Relaxed structures: Fm-3m Al(110) on P4/mbm Nb3Si2(110)

6 cells of Al(110) on 2 of Nb3Si2(110), with [1-1-1] along [001]; the film is strained by +1.5% and −2.5% in the plane and +0.9% along its normal. The learned potential PET-MAD placed the film on the substrate, for up to three pairs of terminations. DFT then relaxed up to 6 Å on each side of the interface, with the rest of the substrate held and the rest of the film rigid, and the same atoms of each slab alone.

The strained slab of Fm-3m Al(110) alone (Al54), relaxed in r2SCAN+rVV10:
54
Lattice="6.9948 0 0 0 9.5031 0 0 0 25.6" pbc="T T F"
Al 2.235 0.142 7.196
Al 4.567 1.726 7.196
Al 6.898 3.309 7.196
Al 2.235 4.893 7.196
Al 4.567 6.477 7.196
Al 6.898 8.061 7.196
Al 6.898 0.934 8.566
Al 2.235 2.517 8.566
Al 4.567 4.101 8.566
Al 6.898 5.685 8.566
Al 2.235 7.269 8.566
Al 4.567 8.853 8.566
Al 2.235 0.142 9.979
Al 4.567 1.725 9.979
Al 6.898 3.309 9.979
Al 2.235 4.893 9.979
Al 4.567 6.477 9.979
Al 6.898 8.061 9.979
Al 6.898 0.933 11.359
Al 2.235 2.517 11.359
Al 4.567 4.101 11.359
Al 6.898 5.685 11.359
Al 2.235 7.269 11.359
Al 4.567 8.852 11.359
Al 2.235 0.141 12.793
Al 4.566 1.725 12.793
Al 6.898 3.309 12.793
Al 2.235 4.893 12.793
Al 4.566 6.476 12.793
Al 6.898 8.06 12.793
Al 6.899 0.932 14.237
Al 2.236 2.516 14.237
Al 4.567 4.099 14.237
Al 6.899 5.683 14.237
Al 2.236 7.267 14.237
Al 4.567 8.851 14.237
Al 2.235 0.139 15.621
Al 4.566 1.723 15.621
Al 6.898 3.307 15.621
Al 2.235 4.891 15.621
Al 4.566 6.475 15.621
Al 6.898 8.059 15.621
Al 6.893 0.928 17.094
Al 2.23 2.512 17.094
Al 4.561 4.096 17.094
Al 6.893 5.68 17.094
Al 2.23 7.264 17.094
Al 4.561 8.847 17.094
Al 2.229 0.138 18.431
Al 4.561 1.722 18.431
Al 6.893 3.306 18.431
Al 2.229 4.89 18.431
Al 4.561 6.474 18.431
Al 6.893 8.057 18.431

The interface (Al54Nb36Si24), relaxed in r2SCAN+rVV10:
114
Lattice="6.9948 0 0 0 9.5031 0 0 0 40.32" pbc="T T F"
Si 0 6.14 6.852
Si 3.497 6.14 6.852
Nb 1.75 4.236 7.066
Nb 5.247 4.236 7.066
Si 0 2.38 7.824
Si 3.498 2.38 7.824
Nb 1.749 7.166 8.499
Nb 5.247 7.166 8.499
Nb 0.002 0.028 9.072
Nb 3.5 0.028 9.072
Nb 3.496 4.78 9.175
Nb 6.993 4.78 9.175
Nb 1.749 2.35 9.854
Nb 5.247 2.35 9.854
Si -0.001 7.174 10.319
Si 3.497 7.174 10.319
Si 0.001 1.168 11.457
Si 3.498 1.168 11.457
Si 0 3.56 11.487
Si 3.498 3.56 11.487
Nb 1.75 5.499 11.53
Nb 5.247 5.499 11.53
Nb 1.75 8.775 11.528
Nb 5.248 8.775 11.528
Si 0 7.127 12.688
Si 3.497 7.127 12.688
Nb 1.749 2.376 13.11
Nb 5.246 2.376 13.11
Nb 0 0 13.854
Nb 3.497 0 13.854
Nb 0 4.752 13.854
Nb 3.497 4.752 13.854
Nb 1.749 7.127 14.598
Nb 5.246 7.127 14.598
Si 0 2.376 15.021
Si 3.497 2.376 15.021
Nb 5.245 0.731 16.188
Nb 1.745 0.751 16.188
Nb 1.747 4.008 16.211
Nb 5.244 4.016 16.196
Si 0 5.93 16.241
Si 3.496 5.932 16.242
Si 3.5 8.338 16.239
Si 6.991 8.336 16.235
Si 3.54 2.373 17.43
Si 6.946 2.375 17.429
Nb 5.25 7.132 17.904
Nb 1.745 7.166 17.857
Nb 3.514 4.758 18.622
Nb 6.981 4.769 18.614
Nb 3.467 9.5 18.608
Nb 6.988 9.498 18.591
Nb 1.747 2.382 19.209
Nb 5.233 2.346 19.395
Si 0.049 7.211 19.885
Si 3.44 7.193 19.859
Al 5.204 8.877 20.597
Nb 1.755 5.504 20.764
Si 0.155 3.485 20.949
Nb 5.27 5.448 20.9
Si 3.345 3.551 21.005
Al 0.369 0.931 21.159
Al 3.132 1.014 21.209
Al 5.202 2.531 22.293
Al 3.528 6.917 22.541
Al 6.323 7.48 22.629
Al 0.351 4.992 22.953
Al 1.746 8.833 22.967
Al 4.558 0.029 23.426
Al 2.511 3.273 23.495
Al 0.249 1.674 23.742
Al 4.821 4.879 23.723
Al 2.393 5.658 24.907
Al 4.781 2.423 24.994
Al 4.711 7.259 25.047
Al 0.032 8.754 25.015
Al 2.477 0.89 25.057
Al 0.109 3.959 25.211
Al 4.755 0.082 26.428
Al 2.473 3.271 26.424
Al 0.094 6.423 26.395
Al 2.387 7.991 26.38
Al 0.106 1.617 26.48
Al 4.757 4.842 26.453
Al 2.427 0.874 27.843
Al 4.759 2.458 27.843
Al 0.095 4.042 27.843
Al 2.427 5.626 27.843
Al 4.759 7.21 27.843
Al 0.095 8.793 27.843
Al 4.759 0.081 29.287
Al 0.096 1.665 29.287
Al 2.428 3.249 29.287
Al 4.759 4.833 29.287
Al 0.096 6.416 29.287
Al 2.428 8 29.287
Al 2.427 0.872 30.672
Al 4.758 2.456 30.672
Al 0.095 4.04 30.672
Al 2.427 5.624 30.672
Al 4.758 7.208 30.672
Al 0.095 8.792 30.672
Al 4.754 0.077 32.144
Al 0.09 1.661 32.144
Al 2.422 3.245 32.144
Al 4.754 4.829 32.144
Al 0.09 6.413 32.144
Al 2.422 7.997 32.144
Al 2.422 0.871 33.481
Al 4.753 2.455 33.481
Al 0.09 4.039 33.481
Al 2.422 5.623 33.481
Al 4.753 7.207 33.481
Al 0.09 8.791 33.481

The interface (Al54Nb36Si24), relaxed in r2SCAN+rVV10:
114
Lattice="6.9948 0 0 0 9.5031 0 0 0 40.32" pbc="T T F"
Si 3.488 7.126 7.097
Si 6.985 7.126 7.097
Nb 1.752 2.376 7.684
Nb 5.249 2.376 7.684
Nb 3.495 0.04 8.184
Nb 6.993 0.04 8.184
Nb 0.003 4.71 8.187
Nb 3.5 4.71 8.187
Nb 1.748 7.131 9.048
Nb 5.245 7.131 9.048
Si 0.002 2.374 9.437
Si 3.499 2.374 9.437
Nb 1.749 0.753 10.631
Nb 5.247 0.753 10.631
Nb 1.751 4.001 10.631
Nb 5.249 4.001 10.631
Si 0.001 5.907 10.572
Si 3.498 5.907 10.572
Si 0 8.349 10.573
Si 3.497 8.349 10.573
Si 0 2.376 11.804
Si 3.497 2.376 11.804
Nb 1.748 7.128 12.232
Nb 5.246 7.128 12.232
Nb 0 0 12.955
Nb 3.497 0 12.955
Nb 0 4.752 12.955
Nb 3.497 4.752 12.955
Nb 1.749 2.376 13.699
Nb 5.246 2.376 13.699
Si 0 7.127 14.121
Si 3.497 7.127 14.121
Si 0 1.167 15.331
Si 3.497 1.167 15.331
Si 0 3.585 15.331
Si 3.497 3.585 15.331
Nb 1.749 5.495 15.331
Nb 5.246 5.495 15.331
Nb 1.749 8.759 15.331
Nb 5.246 8.759 15.331
Si 3.504 7.122 16.519
Si 6.993 7.118 16.52
Nb 1.752 2.377 16.988
Nb 5.249 2.361 16.988
Nb 3.526 0 17.72
Nb 6.95 0 17.691
Nb 0.027 4.735 17.719
Nb 3.492 4.719 17.716
Nb 1.763 7.104 18.359
Nb 5.241 7.133 18.373
Si 3.525 2.358 19.021
Si 6.981 2.365 19.009
Nb 1.665 0.644 19.766
Nb 5.349 4.096 19.872
Nb 1.835 4.049 20.043
Si 3.589 5.949 20.031
Si 6.979 8.257 20.026
Si 0.072 5.964 20.092
Si 3.361 8.3 20.124
Nb 5.171 0.643 20.157
Al 5.012 7.709 21.902
Al 2.66 1.47 21.996
Al 0.299 0.033 22.124
Al 4.923 2.812 22.118
Al 0.078 4.419 22.127
Al 2.334 6.078 22.114
Al 4.884 0.5 23.346
Al 2.527 3.731 23.332
Al 4.808 5.315 23.311
Al 0.161 6.942 23.403
Al 2.568 8.456 23.376
Al 0.212 2.189 23.614
Al 2.569 1.333 24.775
Al 4.851 2.942 24.815
Al 0.193 4.556 24.83
Al 2.534 6.084 24.824
Al 4.859 7.67 24.783
Al 0.218 9.273 24.829
Al 4.876 0.549 26.178
Al 2.531 3.712 26.181
Al 4.87 5.311 26.175
Al 0.205 6.901 26.2
Al 2.531 8.462 26.188
Al 0.205 2.145 26.262
Al 2.541 1.344 27.595
Al 4.873 2.928 27.595
Al 0.21 4.512 27.595
Al 2.541 6.096 27.595
Al 4.873 7.679 27.595
Al 0.21 9.263 27.595
Al 4.874 0.551 29.039
Al 0.211 2.135 29.039
Al 2.542 3.719 29.039
Al 4.874 5.302 29.039
Al 0.211 6.886 29.039
Al 2.542 8.47 29.039
Al 2.541 1.342 30.423
Al 4.873 2.926 30.423
Al 0.21 4.51 30.423
Al 2.541 6.094 30.423
Al 4.873 7.678 30.423
Al 0.21 9.262 30.423
Al 4.868 0.547 31.895
Al 0.205 2.131 31.895
Al 2.537 3.715 31.895
Al 4.868 5.299 31.895
Al 0.205 6.883 31.895
Al 2.537 8.466 31.895
Al 2.536 1.341 33.233
Al 4.868 2.925 33.233
Al 0.204 4.509 33.233
Al 2.536 6.093 33.233
Al 4.868 7.677 33.233
Al 0.204 9.261 33.233
